Relaxed structures from a DFT study of these cases:
- trichloro(cyclopentadienyl)hafnium adsorbed on a full inhibitor layer of aniline (bound by aniline → C6H6N* + ½ H2; 1.9 per nm²) on bare Ru(0001)
- the reaction HfCpCl3 → C5H4Cl3Hf* + H* (by C-H scission; HfCpCl3 = trichloro(cyclopentadienyl)hafnium) at a full inhibitor layer of aniline (bound by aniline → C6H6N* + ½ H2; 1.9 per nm²) on bare Ru(0001)
- the reaction [C6H5N]H* + HfCpCl3 → [C6H5N]Hf(C5H5)Cl2* + HCl (HfCpCl3 = trichloro(cyclopentadienyl)hafnium) at a full inhibitor layer of aniline (bound by aniline → C6H6N* + ½ H2; 1.9 per nm²) on bare Ru(0001)
- the reaction HfCpCl3 → Hf(C5H5)Cl2* + Cl* (HfCpCl3 = trichloro(cyclopentadienyl)hafnium) at a full inhibitor layer of aniline (bound by aniline → C6H6N* + ½ H2; 1.9 per nm²) on bare Ru(0001)
- trichloro(cyclopentadienyl)hafnium adsorbed on a full inhibitor layer of aniline (bound by aniline → C6H6N* + ½ H2; 1.9 per nm²), less one molecule per cell, on bare Ru(0001)
- the reaction HfCpCl3 → Hf(C5H5)Cl2* + Cl* (HfCpCl3 = trichloro(cyclopentadienyl)hafnium) at a full inhibitor layer of aniline (bound by aniline → C6H6N* + ½ H2; 1.9 per nm²), less one molecule per cell, on bare Ru(0001)

They can include metastable forms and reference structures, such as a clean host or a free molecule. Learned potentials proposed many of the starting structures, and made any amorphous part.

A slab (C23Cl3H23HfN3Ru100), relaxed in r2SCAN+rVV10 with the first 50 atoms held:
153
Lattice="13.485 0 0 -6.7425 11.6784 0 0 0 27.5" pbc="T T F"
Ru 0 1.557 6
Ru 2.697 1.557 6
Ru 5.394 1.557 6
Ru 8.091 1.557 6
Ru 10.788 1.557 6
Ru -1.349 3.893 6
Ru 1.348 3.893 6
Ru 4.045 3.893 6
Ru 6.742 3.893 6
Ru 9.439 3.893 6
Ru -2.697 6.229 6
Ru 0 6.229 6
Ru 2.697 6.229 6
Ru 5.394 6.229 6
Ru 8.091 6.229 6
Ru -4.046 8.564 6
Ru -1.349 8.564 6
Ru 1.348 8.564 6
Ru 4.045 8.564 6
Ru 6.742 8.564 6
Ru -5.394 10.9 6
Ru -2.697 10.9 6
Ru 0 10.9 6
Ru 2.697 10.9 6
Ru 5.394 10.9 6
Ru 1.348 0.779 8.126
Ru 4.045 0.779 8.126
Ru 6.742 0.779 8.126
Ru 9.439 0.779 8.126
Ru 12.136 0.779 8.126
Ru 0 3.114 8.126
Ru 2.697 3.114 8.126
Ru 5.394 3.114 8.126
Ru 8.091 3.114 8.126
Ru 10.788 3.114 8.126
Ru -1.349 5.45 8.126
Ru 1.348 5.45 8.126
Ru 4.045 5.45 8.126
Ru 6.742 5.45 8.126
Ru 9.439 5.45 8.126
Ru -2.697 7.786 8.126
Ru 0 7.786 8.126
Ru 2.697 7.786 8.126
Ru 5.394 7.786 8.126
Ru 8.091 7.786 8.126
Ru -4.046 10.121 8.126
Ru -1.349 10.121 8.126
Ru 1.348 10.121 8.126
Ru 4.045 10.121 8.126
Ru 6.742 10.121 8.126
Ru 2.682 1.559 10.237
Ru 10.79 1.567 10.245
Ru -1.346 3.889 10.236
Ru 1.353 3.902 10.243
Ru 9.442 3.897 10.249
Ru 5.398 6.226 10.224
Ru -1.351 8.564 10.23
Ru 1.347 8.562 10.247
Ru 6.747 8.558 10.245
Ru -5.397 10.906 10.24
Ru -2.693 10.897 10.217
Ru 0.01 1.55 10.253
Ru 8.108 1.542 10.296
Ru 5.417 1.557 10.252
Ru 4.059 3.89 10.251
Ru 6.75 3.879 10.258
Ru -2.705 6.217 10.263
Ru 0 6.213 10.268
Ru 2.698 6.234 10.259
Ru 8.082 6.222 10.274
Ru -4.051 8.551 10.253
Ru 4.039 8.571 10.252
Ru -0.001 10.903 10.268
Ru 2.694 10.912 10.272
Ru 5.401 10.896 10.253
Ru 4.039 0.841 12.284
Ru 9.466 0.752 12.336
Ru 12.193 0.767 12.266
Ru 2.709 3.124 12.265
Ru 5.4 3.126 12.279
Ru 8.115 3.09 12.343
Ru 10.825 3.124 12.339
Ru 4.051 5.44 12.321
Ru 6.764 5.413 12.337
Ru -1.352 5.478 12.329
Ru 9.451 5.459 12.293
Ru -2.7 7.771 12.272
Ru -0.02 7.802 12.259
Ru 2.693 7.803 12.273
Ru 5.388 7.825 12.306
Ru 8.1 7.786 12.344
Ru -4.051 10.082 12.316
Ru -1.395 10.112 12.306
Ru 1.35 10.077 12.334
Ru 4.057 10.131 12.29
Ru 6.74 10.152 12.273
Ru 1.399 0.739 12.36
Ru 6.732 0.769 12.383
Ru 0.046 3.074 12.363
Ru 1.371 5.506 12.351
C 4.842 0.161 14.4
C 2.326 0.391 14.415
C 3.671 0.977 14.44
C -0.77 2.599 14.449
C 0.123 4.917 14.449
C 5.521 4.884 14.446
C 4.263 6.992 14.399
C 6.748 7.049 14.43
C 5.484 7.755 14.437
C -3.301 9.82 14.424
C -1.957 10.391 14.393
N 6.104 0.768 14.496
C 11.359 3.104 14.471
C 0.345 3.482 14.47
C -2.333 4.515 14.468
C -1.231 5.433 14.483
C 4.262 5.561 14.475
C 6.757 5.604 14.479
N 1.219 5.713 14.49
N 7.91 7.758 14.481
C -4.476 10.618 14.457
Cl 3.791 11.578 14.526
H 5.967 1.759 14.692
H 5.544 3.837 14.747
H 0.94 6.678 14.676
H 3.342 7.504 14.679
Cl 1.268 9.505 14.71
H -0.62 1.572 14.77
H 3.776 1.995 14.813
Cl 8.241 2.787 14.801
H 1.309 3.159 14.849
H 10.173 4.883 14.77
H 8.665 7.124 14.751
H -3.393 8.794 14.764
H 5.475 8.76 14.848
H -5.39 10.136 14.787
H 10.61 2.482 14.933
H 3.373 5.076 14.859
H 7.633 5.136 14.91
H -1.378 6.434 14.878
H 1.565 0.917 14.994
H -1.2 9.887 14.988
Hf 8.073 0.279 15.2
H 5.749 0.337 17.375
C 6.828 0.305 17.397
C 9.029 0.939 17.413
C 7.696 1.418 17.418
H 9.921 1.548 17.403
H 7.398 2.454 17.411
H 0.514 9.801 17.38
H 3.09 10.539 17.386
C 0.881 10.815 17.398
C 2.241 11.204 17.409

A slab (C23Cl3H23HfN3Ru100), relaxed in r2SCAN+rVV10 with the first 50 atoms held:
153
Lattice="13.485 0 0 -6.7425 11.6784 0 0 0 27.5" pbc="T T F"
Ru 0 1.557 6
Ru 2.697 1.557 6
Ru 5.394 1.557 6
Ru 8.091 1.557 6
Ru 10.788 1.557 6
Ru -1.349 3.893 6
Ru 1.348 3.893 6
Ru 4.045 3.893 6
Ru 6.742 3.893 6
Ru 9.439 3.893 6
Ru -2.697 6.229 6
Ru 0 6.229 6
Ru 2.697 6.229 6
Ru 5.394 6.229 6
Ru 8.091 6.229 6
Ru -4.046 8.564 6
Ru -1.349 8.564 6
Ru 1.348 8.564 6
Ru 4.045 8.564 6
Ru 6.742 8.564 6
Ru -5.394 10.9 6
Ru -2.697 10.9 6
Ru 0 10.9 6
Ru 2.697 10.9 6
Ru 5.394 10.9 6
Ru 1.348 0.779 8.126
Ru 4.045 0.779 8.126
Ru 6.742 0.779 8.126
Ru 9.439 0.779 8.126
Ru 12.136 0.779 8.126
Ru 0 3.114 8.126
Ru 2.697 3.114 8.126
Ru 5.394 3.114 8.126
Ru 8.091 3.114 8.126
Ru 10.788 3.114 8.126
Ru -1.349 5.45 8.126
Ru 1.348 5.45 8.126
Ru 4.045 5.45 8.126
Ru 6.742 5.45 8.126
Ru 9.439 5.45 8.126
Ru -2.697 7.786 8.126
Ru 0 7.786 8.126
Ru 2.697 7.786 8.126
Ru 5.394 7.786 8.126
Ru 8.091 7.786 8.126
Ru -4.046 10.121 8.126
Ru -1.349 10.121 8.126
Ru 1.348 10.121 8.126
Ru 4.045 10.121 8.126
Ru 6.742 10.121 8.126
Ru 2.687 1.56 10.24
Ru 10.793 1.563 10.229
Ru -1.344 3.89 10.239
Ru 1.353 3.902 10.237
Ru 4.057 3.887 10.25
Ru 9.443 3.895 10.246
Ru 5.399 6.226 10.222
Ru -1.35 8.562 10.237
Ru 1.349 8.56 10.243
Ru 4.037 8.566 10.248
Ru 6.749 8.557 10.24
Ru -5.389 10.903 10.245
Ru -2.698 10.905 10.224
Ru 5.403 10.897 10.249
Ru 8.106 1.543 10.282
Ru 0.001 1.557 10.267
Ru 5.399 1.551 10.273
Ru 6.742 3.882 10.261
Ru -2.708 6.221 10.265
Ru -0.001 6.213 10.268
Ru 2.698 6.232 10.261
Ru 8.082 6.224 10.275
Ru -4.046 8.558 10.259
Ru 0.001 10.903 10.266
Ru 2.699 10.919 10.256
Ru 12.182 0.747 12.28
Ru 1.36 0.761 12.3
Ru 4.012 0.838 12.341
Ru 9.416 0.777 12.314
Ru 2.714 3.135 12.266
Ru 5.387 3.124 12.292
Ru 8.113 3.095 12.337
Ru 10.818 3.106 12.348
Ru 4.052 5.437 12.32
Ru 6.76 5.42 12.334
Ru -1.358 5.48 12.325
Ru 1.369 5.5 12.348
Ru 9.448 5.455 12.29
Ru -2.699 7.773 12.284
Ru -0.008 7.796 12.262
Ru 2.693 7.798 12.273
Ru 5.386 7.824 12.302
Ru 8.1 7.788 12.345
Ru -4.05 10.098 12.337
Ru -1.363 10.103 12.293
Ru 1.375 10.09 12.332
Ru 6.756 10.143 12.266
Ru 4.073 10.156 12.285
Ru 6.756 0.762 12.368
Ru 0.045 3.076 12.371
C 2.697 0.204 14.408
C 5.513 4.899 14.445
C 4.276 7.018 14.397
C 6.757 7.055 14.432
C 5.501 7.77 14.435
C -3.041 9.637 14.414
C -1.7 10.198 14.424
C -1.573 11.63 14.439
N 6.409 0.576 14.546
C 4.005 0.797 14.487
C -0.734 2.583 14.466
C 11.382 3.059 14.478
C 0.359 3.489 14.482
C -2.337 4.467 14.468
C 0.113 4.918 14.451
C -1.25 5.407 14.479
C 4.26 5.586 14.473
C 6.753 5.611 14.477
N 1.199 5.731 14.486
N 7.924 7.754 14.485
C -4.201 10.456 14.483
Cl 4.247 11.207 14.555
H 1.848 0.821 14.71
H 5.531 3.847 14.734
H 0.908 6.694 14.668
H 3.36 7.538 14.677
H -3.143 8.601 14.73
Cl 1.435 9.505 14.702
H 6.236 1.549 14.789
H -0.563 1.563 14.792
Cl 8.226 2.842 14.775
H 10.165 4.817 14.778
H 8.675 7.115 14.751
H 5.5 8.775 14.843
H -5.13 10.021 14.829
H 4.11 1.793 14.91
H 10.647 2.423 14.946
H 1.334 3.185 14.852
H 3.366 5.109 14.854
H 7.627 5.136 14.901
H -1.417 6.402 14.883
H -0.923 9.625 14.909
Hf 8.507 0.295 15.082
H 10.909 0.41 17.237
C 9.832 0.376 17.282
C 8.969 1.489 17.313
H 9.272 2.523 17.295
H 2.666 9.872 17.278
C 2.298 10.885 17.309
C 7.637 1.012 17.359
H 6.747 1.622 17.376
H 0.086 10.617 17.369
C 0.94 11.279 17.362

A slab (C18H18N3Ru100), relaxed in r2SCAN+rVV10 with the first 50 atoms held:
139
Lattice="13.485 0 0 -6.7425 11.6784 0 0 0 22.5" pbc="T T F"
Ru 0 1.557 6
Ru 2.697 1.557 6
Ru 5.394 1.557 6
Ru 8.091 1.557 6
Ru 10.788 1.557 6
Ru -1.349 3.893 6
Ru 1.348 3.893 6
Ru 4.045 3.893 6
Ru 6.742 3.893 6
Ru 9.439 3.893 6
Ru -2.697 6.229 6
Ru 0 6.229 6
Ru 2.697 6.229 6
Ru 5.394 6.229 6
Ru 8.091 6.229 6
Ru -4.046 8.564 6
Ru -1.349 8.564 6
Ru 1.348 8.564 6
Ru 4.045 8.564 6
Ru 6.742 8.564 6
Ru -5.394 10.9 6
Ru -2.697 10.9 6
Ru 0 10.9 6
Ru 2.697 10.9 6
Ru 5.394 10.9 6
Ru 1.348 0.779 8.126
Ru 4.045 0.779 8.126
Ru 6.742 0.779 8.126
Ru 9.439 0.779 8.126
Ru 12.136 0.779 8.126
Ru 0 3.114 8.126
Ru 2.697 3.114 8.126
Ru 5.394 3.114 8.126
Ru 8.091 3.114 8.126
Ru 10.788 3.114 8.126
Ru -1.349 5.45 8.126
Ru 1.348 5.45 8.126
Ru 4.045 5.45 8.126
Ru 6.742 5.45 8.126
Ru 9.439 5.45 8.126
Ru -2.697 7.786 8.126
Ru 0 7.786 8.126
Ru 2.697 7.786 8.126
Ru 5.394 7.786 8.126
Ru 8.091 7.786 8.126
Ru -4.046 10.121 8.126
Ru -1.349 10.121 8.126
Ru 1.348 10.121 8.126
Ru 4.045 10.121 8.126
Ru 6.742 10.121 8.126
Ru -0.006 1.541 10.232
Ru 2.688 1.57 10.222
Ru 5.399 1.557 10.232
Ru 8.106 1.556 10.247
Ru 10.792 1.558 10.243
Ru -1.361 3.903 10.247
Ru 1.351 3.898 10.225
Ru 0.003 6.242 10.245
Ru 2.701 6.234 10.248
Ru 5.395 6.234 10.245
Ru -1.338 8.565 10.239
Ru 1.351 8.572 10.249
Ru 4.052 8.562 10.25
Ru 6.745 8.571 10.242
Ru -5.39 10.897 10.239
Ru 0.014 10.894 10.244
Ru 4.059 3.882 10.253
Ru 6.735 3.888 10.27
Ru 9.458 3.904 10.269
Ru -2.695 6.22 10.262
Ru 8.092 6.228 10.264
Ru -4.053 8.579 10.257
Ru -2.694 10.882 10.252
Ru 2.699 10.898 10.252
Ru 5.394 10.894 10.262
Ru 1.325 0.743 12.266
Ru 12.119 0.729 12.292
Ru 3.997 0.798 12.281
Ru 6.793 0.824 12.306
Ru 9.434 0.758 12.293
Ru 0.004 3.069 12.276
Ru 8.127 3.106 12.278
Ru 2.666 3.174 12.346
Ru 6.719 5.424 12.342
Ru 1.414 5.456 12.297
Ru 4.066 5.472 12.267
Ru 9.417 5.52 12.333
Ru -2.625 7.81 12.252
Ru 0.047 7.81 12.296
Ru 2.712 7.794 12.297
Ru 5.372 7.815 12.295
Ru 8.094 7.75 12.346
Ru 1.394 10.111 12.302
Ru 4.054 10.109 12.302
Ru 6.724 10.119 12.296
Ru 5.427 3.042 12.381
Ru 10.786 3.11 12.4
Ru -1.344 5.479 12.43
Ru -4.05 10.129 12.408
Ru -1.318 10.098 12.424
N 5.956 1.703 14.049
N 1.826 4.285 14.049
H 6.204 6.147 14.006
N 8.837 6.746 14.094
C 5.059 0.62 14.284
C 0.443 4.051 14.28
C 3.657 0.848 14.422
C -0.066 2.722 14.407
C 11.989 2.503 14.48
C -0.463 5.178 14.477
H -3.855 7.195 14.547
C -1.158 10.944 14.473
C -3.989 11.394 14.484
C 11.082 3.595 14.554
C -1.857 4.946 14.568
C -2.057 9.847 14.57
C -3.5 10.058 14.55
H 3.306 1.831 14.717
H 0.606 1.924 14.705
C 6.861 5.488 14.683
H 11.647 1.516 14.785
H 6.611 1.906 14.802
H 2.299 4.828 14.767
H -0.034 6.106 14.842
H -0.141 10.849 14.842
H -5.009 11.574 14.817
H 10.107 3.44 15.004
H -2.471 5.722 14.998
C 8.138 5.979 15.021
H -1.686 8.921 14.997
H -4.142 9.309 15
H 5.179 4.309 15.275
C 6.173 4.644 15.556
C 8.676 5.63 16.269
H 9.638 6.028 16.573
C 6.746 4.25 16.755
C 7.993 4.766 17.112
H 6.214 3.588 17.427
H 8.432 4.504 18.068

A slab (C23Cl3H23HfN3Ru100), relaxed in r2SCAN+rVV10 with the first 50 atoms held:
153
Lattice="13.485 0 0 -6.7425 11.6784 0 0 0 27.5" pbc="T T F"
Ru 0 1.557 6
Ru 2.697 1.557 6
Ru 5.394 1.557 6
Ru 8.091 1.557 6
Ru 10.788 1.557 6
Ru -1.349 3.893 6
Ru 1.348 3.893 6
Ru 4.045 3.893 6
Ru 6.742 3.893 6
Ru 9.439 3.893 6
Ru -2.697 6.229 6
Ru 0 6.229 6
Ru 2.697 6.229 6
Ru 5.394 6.229 6
Ru 8.091 6.229 6
Ru -4.046 8.564 6
Ru -1.349 8.564 6
Ru 1.348 8.564 6
Ru 4.045 8.564 6
Ru 6.742 8.564 6
Ru -5.394 10.9 6
Ru -2.697 10.9 6
Ru 0 10.9 6
Ru 2.697 10.9 6
Ru 5.394 10.9 6
Ru 1.348 0.779 8.126
Ru 4.045 0.779 8.126
Ru 6.742 0.779 8.126
Ru 9.439 0.779 8.126
Ru 12.136 0.779 8.126
Ru 0 3.114 8.126
Ru 2.697 3.114 8.126
Ru 5.394 3.114 8.126
Ru 8.091 3.114 8.126
Ru 10.788 3.114 8.126
Ru -1.349 5.45 8.126
Ru 1.348 5.45 8.126
Ru 4.045 5.45 8.126
Ru 6.742 5.45 8.126
Ru 9.439 5.45 8.126
Ru -2.697 7.786 8.126
Ru 0 7.786 8.126
Ru 2.697 7.786 8.126
Ru 5.394 7.786 8.126
Ru 8.091 7.786 8.126
Ru -4.046 10.121 8.126
Ru -1.349 10.121 8.126
Ru 1.348 10.121 8.126
Ru 4.045 10.121 8.126
Ru 6.742 10.121 8.126
Ru 0.007 1.552 10.241
Ru 2.661 1.583 10.191
Ru 5.427 1.566 10.217
Ru -1.346 3.894 10.236
Ru 1.344 3.905 10.244
Ru 2.698 6.224 10.247
Ru 5.389 6.228 10.248
Ru -4.055 8.556 10.246
Ru -1.338 8.569 10.223
Ru 4.049 8.569 10.236
Ru -5.382 10.895 10.242
Ru -2.685 10.854 10.217
Ru 5.409 10.906 10.229
Ru 8.105 1.554 10.258
Ru 10.794 1.558 10.267
Ru 4.059 3.904 10.257
Ru 6.745 3.891 10.286
Ru 9.45 3.908 10.268
Ru -2.7 6.212 10.257
Ru 0.004 6.224 10.266
Ru 8.089 6.224 10.261
Ru 1.359 8.571 10.283
Ru 6.742 8.568 10.258
Ru 0.005 10.895 10.281
Ru 2.694 10.902 10.26
Ru 4.014 0.784 12.166
Ru -2.643 7.812 12.243
Ru 1.377 0.73 12.329
Ru 12.162 0.75 12.287
Ru 6.714 0.82 12.318
Ru 9.437 0.788 12.34
Ru 0.051 3.07 12.34
Ru 2.711 3.131 12.274
Ru 8.127 3.085 12.326
Ru 10.83 3.123 12.332
Ru 4.04 5.402 12.281
Ru 6.716 5.425 12.344
Ru -1.343 5.486 12.331
Ru 1.375 5.484 12.329
Ru 9.403 5.534 12.342
Ru 8.095 7.743 12.345
Ru -0.033 7.83 12.278
Ru 2.728 7.778 12.317
Ru 5.418 7.839 12.295
Ru 6.736 10.109 12.291
Ru 4.11 10.172 12.291
Ru 5.395 3.06 12.357
Ru -4.04 10.081 12.362
Ru 1.363 10.099 12.386
Ru -1.359 10.17 12.383
N 5.636 1.68 13.994
H 6.206 6.179 13.987
N 8.824 6.775 14.107
C 4.558 0.78 14.222
C 3.226 1.288 14.272
C 2.053 0.436 14.41
Cl 8.532 1.751 14.438
C -0.833 2.514 14.423
C 0.133 4.8 14.436
C -1.915 11.014 14.374
H 3.139 2.362 14.48
C 11.329 3.069 14.481
C 0.307 3.362 14.455
C -2.321 4.474 14.505
C -1.201 5.366 14.49
N 1.262 5.547 14.455
C -3.091 10.167 14.504
C -4.417 10.675 14.491
Cl 3.725 7.124 14.578
H -3.859 7.213 14.555
H -0.713 1.476 14.718
C 6.828 5.553 14.713
H 1.047 6.518 14.687
Hf 3.681 9.56 14.697
H 6.252 1.862 14.786
H 1.254 3.014 14.844
H 10.201 4.84 14.825
H 10.538 2.47 14.901
H -1.301 6.365 14.907
H -2.931 9.175 14.914
Cl 1.289 9.909 14.945
H -5.194 10.036 14.899
H -1.049 10.752 14.979
H 1.266 0.812 15.064
C 8.097 6.057 15.053
H 6.376 11.09 15.069
H 5.136 4.394 15.32
C 6.125 4.74 15.602
C 5.639 10.677 15.74
H 10.927 0.676 16.006
H 6.353 8.583 16.022
C 5.629 9.356 16.244
C 4.485 11.341 16.227
C 8.618 5.755 16.32
H 9.584 6.158 16.612
C 6.681 4.395 16.825
C 4.48 9.209 17.061
C 3.78 10.436 17.057
C 7.92 4.924 17.184
H 6.142 3.751 17.509
H 4.182 8.306 17.573
H 2.849 10.64 17.563
H 8.348 4.688 18.152

A slab (C23Cl3H23HfN3Ru100), relaxed in r2SCAN+rVV10 with the first 50 atoms held:
153
Lattice="13.485 0 0 -6.7425 11.6784 0 0 0 27.5" pbc="T T F"
Ru 0 1.557 6
Ru 2.697 1.557 6
Ru 5.394 1.557 6
Ru 8.091 1.557 6
Ru 10.788 1.557 6
Ru -1.349 3.893 6
Ru 1.348 3.893 6
Ru 4.045 3.893 6
Ru 6.742 3.893 6
Ru 9.439 3.893 6
Ru -2.697 6.229 6
Ru 0 6.229 6
Ru 2.697 6.229 6
Ru 5.394 6.229 6
Ru 8.091 6.229 6
Ru -4.046 8.564 6
Ru -1.349 8.564 6
Ru 1.348 8.564 6
Ru 4.045 8.564 6
Ru 6.742 8.564 6
Ru -5.394 10.9 6
Ru -2.697 10.9 6
Ru 0 10.9 6
Ru 2.697 10.9 6
Ru 5.394 10.9 6
Ru 1.348 0.779 8.126
Ru 4.045 0.779 8.126
Ru 6.742 0.779 8.126
Ru 9.439 0.779 8.126
Ru 12.136 0.779 8.126
Ru 0 3.114 8.126
Ru 2.697 3.114 8.126
Ru 5.394 3.114 8.126
Ru 8.091 3.114 8.126
Ru 10.788 3.114 8.126
Ru -1.349 5.45 8.126
Ru 1.348 5.45 8.126
Ru 4.045 5.45 8.126
Ru 6.742 5.45 8.126
Ru 9.439 5.45 8.126
Ru -2.697 7.786 8.126
Ru 0 7.786 8.126
Ru 2.697 7.786 8.126
Ru 5.394 7.786 8.126
Ru 8.091 7.786 8.126
Ru -4.046 10.121 8.126
Ru -1.349 10.121 8.126
Ru 1.348 10.121 8.126
Ru 4.045 10.121 8.126
Ru 6.742 10.121 8.126
Ru 2.675 1.553 10.211
Ru 5.397 1.555 10.226
Ru 8.096 1.554 10.241
Ru 10.801 1.551 10.249
Ru 1.336 3.879 10.219
Ru 4.064 3.901 10.248
Ru 9.454 3.91 10.243
Ru -0.012 6.237 10.225
Ru 2.72 6.231 10.237
Ru -1.341 8.576 10.242
Ru 4.058 8.564 10.248
Ru -5.395 10.894 10.245
Ru -2.697 10.875 10.243
Ru 0.011 10.889 10.247
Ru 2.686 10.903 10.238
Ru 5.403 10.902 10.227
Ru 0.001 1.566 10.276
Ru -1.336 3.904 10.268
Ru 6.734 3.896 10.271
Ru -2.694 6.218 10.27
Ru 5.391 6.227 10.275
Ru 8.087 6.23 10.259
Ru -4.06 8.576 10.258
Ru 1.357 8.572 10.269
Ru 6.735 8.568 10.275
Ru -2.651 7.823 12.239
Ru 12.159 0.734 12.294
Ru 1.325 0.757 12.278
Ru 4.003 0.792 12.264
Ru 6.75 0.817 12.271
Ru 9.451 0.783 12.312
Ru 8.134 3.121 12.269
Ru 10.787 3.114 12.281
Ru 2.74 3.154 12.266
Ru 6.743 5.418 12.342
Ru 1.347 5.53 12.267
Ru 9.429 5.524 12.321
Ru 0.002 7.815 12.281
Ru 2.711 7.818 12.288
Ru 1.386 10.095 12.322
Ru 6.721 10.105 12.301
Ru 4.05 10.174 12.295
Ru 5.435 3.023 12.36
Ru 0.005 3.062 12.43
Ru 4.001 5.359 12.364
Ru -1.348 5.503 12.42
Ru 8.105 7.746 12.351
Ru 5.379 7.811 12.355
Ru -4.057 10.136 12.407
Ru -1.331 10.112 12.43
N 5.963 1.692 14.048
N 3.014 4.31 14.041
H 6.37 6.014 14.105
N 8.956 6.733 14.071
C 5.061 0.619 14.282
Cl 9.405 2.35 14.289
C 1.629 4.546 14.266
C 3.663 0.856 14.406
C 1.085 5.86 14.4
C 0.761 3.382 14.46
C -0.646 3.548 14.54
C -1.231 4.881 14.524
C -0.368 6.015 14.47
H -3.71 7.166 14.495
C -1.175 10.943 14.47
C -3.998 11.416 14.469
C -2.084 9.854 14.572
C -3.524 10.076 14.553
H 12.674 0.666 14.742
H 3.319 1.834 14.71
H 6.672 1.847 14.765
H 3.508 3.864 14.811
C 7.058 5.398 14.754
H 1.712 6.67 14.756
Cl 4.411 7.381 14.802
Hf 4.057 9.78 14.793
H -0.164 10.84 14.843
H -5.008 11.631 14.809
H 1.217 2.488 14.875
H -0.733 6.963 14.856
H -1.245 2.759 14.977
H -2.221 4.984 14.952
C 8.342 5.909 15.013
H -1.719 8.936 15.02
H -4.163 9.329 15.013
H 7.151 9.971 15.087
H 5.46 4.161 15.439
C 5.65 11.587 15.466
C 6.463 4.511 15.648
Cl 1.798 9.691 15.614
C 6.318 10.351 15.665
C 8.985 5.537 16.202
H 9.962 5.952 16.432
C 4.575 11.654 16.384
H 10.595 0.775 16.455
C 5.674 9.675 16.729
C 7.131 4.102 16.792
C 8.39 4.636 17.07
H 5.94 8.699 17.107
C 4.601 10.477 17.172
H 6.667 3.405 17.48
H 3.89 10.22 17.941
H 8.91 4.351 17.977

A slab (C18H18N3Ru100), relaxed in r2SCAN+rVV10 with the first 50 atoms held:
139
Lattice="13.485 0 0 -6.7425 11.6784 0 0 0 22.5" pbc="T T F"
Ru 0 1.557 6
Ru 2.697 1.557 6
Ru 5.394 1.557 6
Ru 8.091 1.557 6
Ru 10.788 1.557 6
Ru -1.349 3.893 6
Ru 1.348 3.893 6
Ru 4.045 3.893 6
Ru 6.742 3.893 6
Ru 9.439 3.893 6
Ru -2.697 6.229 6
Ru 0 6.229 6
Ru 2.697 6.229 6
Ru 5.394 6.229 6
Ru 8.091 6.229 6
Ru -4.046 8.564 6
Ru -1.349 8.564 6
Ru 1.348 8.564 6
Ru 4.045 8.564 6
Ru 6.742 8.564 6
Ru -5.394 10.9 6
Ru -2.697 10.9 6
Ru 0 10.9 6
Ru 2.697 10.9 6
Ru 5.394 10.9 6
Ru 1.348 0.779 8.126
Ru 4.045 0.779 8.126
Ru 6.742 0.779 8.126
Ru 9.439 0.779 8.126
Ru 12.136 0.779 8.126
Ru 0 3.114 8.126
Ru 2.697 3.114 8.126
Ru 5.394 3.114 8.126
Ru 8.091 3.114 8.126
Ru 10.788 3.114 8.126
Ru -1.349 5.45 8.126
Ru 1.348 5.45 8.126
Ru 4.045 5.45 8.126
Ru 6.742 5.45 8.126
Ru 9.439 5.45 8.126
Ru -2.697 7.786 8.126
Ru 0 7.786 8.126
Ru 2.697 7.786 8.126
Ru 5.394 7.786 8.126
Ru 8.091 7.786 8.126
Ru -4.046 10.121 8.126
Ru -1.349 10.121 8.126
Ru 1.348 10.121 8.126
Ru 4.045 10.121 8.126
Ru 6.742 10.121 8.126
Ru 2.678 1.556 10.21
Ru 5.4 1.555 10.228
Ru 8.104 1.554 10.248
Ru -1.348 3.897 10.244
Ru 1.34 3.882 10.217
Ru 4.065 3.899 10.243
Ru -0.012 6.236 10.224
Ru 2.719 6.234 10.242
Ru -1.341 8.575 10.239
Ru 1.351 8.572 10.25
Ru 6.738 8.567 10.248
Ru -5.396 10.895 10.245
Ru -2.695 10.879 10.244
Ru 0.016 10.895 10.24
Ru 2.699 10.898 10.25
Ru -0.003 1.558 10.27
Ru 10.797 1.562 10.258
Ru 6.735 3.895 10.266
Ru 9.455 3.901 10.256
Ru -2.7 6.217 10.271
Ru 5.389 6.23 10.267
Ru 8.087 6.228 10.262
Ru -4.061 8.578 10.255
Ru 4.054 8.563 10.259
Ru 5.392 10.903 10.261
Ru -2.651 7.821 12.238
Ru 1.317 0.753 12.28
Ru 4.002 0.793 12.269
Ru 6.791 0.817 12.294
Ru 9.462 0.778 12.301
Ru 12.124 0.751 12.299
Ru 8.149 3.115 12.275
Ru 10.776 3.108 12.298
Ru 2.746 3.162 12.264
Ru 1.34 5.525 12.264
Ru 9.418 5.499 12.337
Ru 0.012 7.82 12.277
Ru 2.736 7.817 12.29
Ru 5.37 7.819 12.303
Ru 1.396 10.103 12.299
Ru 4.052 10.125 12.311
Ru 6.716 10.101 12.298
Ru 5.444 3.021 12.364
Ru -0.002 3.056 12.409
Ru 3.988 5.402 12.392
Ru 6.725 5.422 12.35
Ru -1.357 5.492 12.419
Ru 8.094 7.749 12.35
Ru -4.053 10.133 12.403
Ru -1.324 10.108 12.433
N 3 4.316 14.046
N 5.965 1.682 14.059
H 6.277 6.13 14.099
N 8.911 6.73 14.072
C 5.074 0.595 14.287
C 1.61 4.526 14.264
C 3.671 0.827 14.409
C 0.751 3.351 14.442
C 1.053 5.834 14.398
C -0.659 3.503 14.526
C -1.253 4.832 14.523
C -0.402 5.975 14.471
H -3.753 7.147 14.508
C -3.511 10.048 14.549
C -1.155 10.917 14.479
C -3.99 11.385 14.473
C -2.07 9.828 14.568
H 3.33 1.803 14.724
C 6.95 5.48 14.743
H 1.684 6.645 14.746
H 6.648 1.857 14.793
H 1.214 2.455 14.844
H 3.483 3.837 14.802
H -5.01 11.584 14.799
H -1.247 2.691 14.94
H -2.245 4.927 14.948
H -0.778 6.915 14.866
H -0.143 10.813 14.854
C 8.261 5.92 15
H -1.71 8.905 15.007
H -4.158 9.299 14.991
H 5.306 4.3 15.416
C 6.326 4.594 15.621
C 8.9 5.481 16.169
H 9.899 5.839 16.397
C 6.988 4.116 16.74
C 8.275 4.581 17.017
H 6.5 3.423 17.414
H 8.792 4.245 17.908
